Relaxed structures: P63/mmc WSe2(0001) on Fm-3m UN2(111)

4 cells of WSe2(0001) on 3 of UN2(111), with [2-1-10] along [1-21]; the film is strained by −2.5% and −2.5% in the plane and +1.6% along its normal. The learned potential PET-MAD placed the film on the substrate, for up to three pairs of terminations. DFT then relaxed up to 6 Å on each side of the interface, with the rest of the substrate held and the rest of the film rigid, and the same atoms of each slab alone.

The interface (48 N, 32 Se, 24 U and 16 W atoms), relaxed in r2SCAN+rVV10:
120
Lattice="0 6.4325 0 -5.5707 -3.2163 0 0 0 64" pbc="T T F"
N -3.712 -2.142 7.525
N -5.569 1.074 7.525
N -1.855 1.074 7.525
U -3.714 2.143 8.287
U -0.001 2.143 8.287
U -1.857 5.359 8.287
N -3.713 -0.003 9.031
N -5.57 3.213 9.031
N -1.856 3.213 9.031
N -5.569 -1.075 10.557
N -3.712 2.142 10.557
N -1.855 5.358 10.557
U -3.716 -0.002 11.292
U -0.002 -0.002 11.292
U -1.859 3.215 11.292
N -1.857 1.07 12.045
N -3.714 4.286 12.045
N 0 4.286 12.045
N -3.714 0 13.523
N 0 0 13.523
N -1.857 3.216 13.523
U -3.714 -2.144 14.281
U -1.857 1.072 14.281
U 0 4.288 14.281
N -1.857 -1.072 15.039
N -3.714 2.144 15.039
N 0 2.144 15.039
N -3.714 -2.144 16.555
N -1.857 1.072 16.555
N 0 4.288 16.555
U -1.857 -1.072 17.313
U -3.714 2.144 17.313
U 0 2.144 17.313
N -3.714 0 18.072
N 0 0 18.072
N -1.857 3.216 18.072
N -1.857 -1.072 19.588
N -3.714 2.144 19.588
N 0 2.144 19.588
U -3.714 0 20.346
U 0 0 20.346
U -1.857 3.216 20.346
N -3.714 -2.144 21.104
N -1.857 1.072 21.104
N 0 4.288 21.104
N -3.714 0 22.62
N 0 0 22.62
N -1.857 3.216 22.62
U -3.714 -2.144 23.378
U -1.857 1.072 23.378
U 0 4.288 23.378
N -1.857 -1.072 24.136
N -3.714 2.144 24.136
N 0 2.144 24.136
N -3.714 -2.145 25.649
N 0 4.289 25.65
N -1.857 1.073 25.65
U -1.857 -1.072 26.405
U -3.714 2.144 26.406
U 0 2.145 26.402
N -3.708 0.003 27.167
N -1.864 3.221 27.168
N 0.001 6.426 27.169
N -0.002 2.146 28.648
N -1.857 -1.071 28.686
N -3.713 2.143 28.689
U -3.724 -0.006 29.425
U -0.003 0.012 29.424
U -1.847 3.212 29.422
N -3.748 -2.119 30.157
N -1.82 1.089 30.159
N -0.003 4.248 30.16
Se -2.826 0.552 33.077
Se -0.02 2.171 33.071
Se -2.786 3.767 33.078
Se -0.02 5.41 33.076
W -4.653 -2.647 34.771
W -1.877 -1.045 34.771
W -4.674 0.567 34.771
W -1.876 2.159 34.772
Se -2.815 0.558 36.468
Se -0.02 2.171 36.468
Se -2.797 3.774 36.468
Se -0.02 5.397 36.468
Se -4.662 -2.651 39.725
Se -1.877 -1.043 39.725
Se -4.662 0.565 39.725
Se -1.877 2.173 39.725
W -2.805 0.565 41.421
W -0.019 2.173 41.421
W -2.805 3.781 41.421
W -0.019 5.389 41.421
Se -4.662 -2.651 43.117
Se -1.877 -1.043 43.117
Se -4.662 0.565 43.117
Se -1.877 2.174 43.117
Se -2.804 0.565 46.373
Se -0.019 2.173 46.373
Se -2.804 3.781 46.373
Se -0.019 5.39 46.373
W -4.662 -2.651 48.068
W -1.877 -1.042 48.068
W -4.662 0.566 48.068
W -1.877 2.174 48.068
Se -2.803 0.565 49.763
Se -0.018 2.174 49.763
Se -2.803 3.782 49.763
Se -0.018 5.39 49.763
Se -4.66 -2.655 53.088
Se -1.874 -1.047 53.088
Se -4.66 0.561 53.088
Se -1.874 2.17 53.088
W -2.802 0.562 54.781
W -0.016 2.17 54.781
W -2.802 3.778 54.781
W -0.016 5.386 54.781
Se -4.656 -2.655 56.478
Se -1.871 -1.046 56.478
Se -4.656 0.562 56.478
Se -1.871 2.17 56.478

The strained slab of P63/mmc WSe2(0001) alone (32 Se and 16 W atoms), relaxed in r2SCAN+rVV10:
48
Lattice="0 6.4325 0 -5.5707 -3.2163 0 0 0 38.4" pbc="T T F"
Se -2.809 0.569 7.481
Se -0.024 2.177 7.481
Se -2.809 3.785 7.481
Se -0.024 5.393 7.481
W -4.666 -2.647 9.176
W -1.88 -1.039 9.176
W -4.666 0.569 9.176
W -1.88 2.177 9.176
Se -2.809 0.569 10.873
Se -0.024 2.177 10.873
Se -2.809 3.785 10.873
Se -0.024 5.393 10.873
Se -4.672 -2.646 14.179
Se -1.886 -1.037 14.179
Se -4.672 0.571 14.179
Se -1.886 2.179 14.179
W -2.814 0.57 15.875
W -0.028 2.179 15.875
W -2.814 3.787 15.875
W -0.028 5.395 15.875
Se -4.671 -2.645 17.571
Se -1.886 -1.037 17.571
Se -4.671 0.571 17.571
Se -1.886 2.179 17.571
Se -2.813 0.571 20.827
Se -0.028 2.179 20.827
Se -2.813 3.787 20.827
Se -0.028 5.395 20.827
W -4.671 -2.645 22.522
W -1.886 -1.036 22.522
W -4.671 0.572 22.522
W -1.886 2.18 22.522
Se -2.812 0.571 24.217
Se -0.027 2.179 24.217
Se -2.812 3.787 24.217
Se -0.027 5.396 24.217
Se -4.669 -2.649 27.542
Se -1.884 -1.041 27.542
Se -4.669 0.567 27.542
Se -1.884 2.175 27.542
W -2.811 0.568 29.235
W -0.025 2.176 29.235
W -2.811 3.784 29.235
W -0.025 5.392 29.235
Se -4.665 -2.649 30.932
Se -1.88 -1.041 30.932
Se -4.665 0.567 30.932
Se -1.88 2.176 30.932
